Relaxed structures from a DFT study of a free-standing (010) film of 4 cation layers cut from non-polar orthorhombic (Pbcn) HfO2; indexed on a 4.9 × 5.7 × 5.2 Å cell, bare

They can include metastable forms, forms that only their symmetry keeps from distorting, and reference structures, such as a clean host or a free molecule. Many lattices were held, and may come from another functional. Learned potentials proposed many of the starting structures, and made any amorphous part.

A film (8 Hf and 16 O atoms), relaxed in r2SCAN+rVV10:
24
Lattice="4.8995 0 0 0 5.2045 0 0 0 24.2" pbc="T T F"
O 1.209 0.147 7.021
O 3.696 2.452 7.022
Hf 0.002 3.902 7.685
Hf 2.452 1.3 8.116
O 1.318 2.91 8.735
O 3.586 4.894 8.735
O 1.324 0.345 9.825
O 3.579 2.254 9.826
Hf 2.452 3.902 10.342
Hf 0.002 1.3 11.032
O 1.118 2.975 11.539
O 3.786 4.83 11.539
O 1.118 0.372 12.661
O 3.786 2.227 12.661
Hf 0.002 3.902 13.168
Hf 2.452 1.3 13.858
O 1.325 2.948 14.374
O 3.58 4.858 14.375
O 1.318 0.308 15.465
O 3.585 2.293 15.465
Hf 2.452 3.903 16.084
Hf 0.002 1.3 16.515
O 1.208 2.75 17.178
O 3.695 5.055 17.179
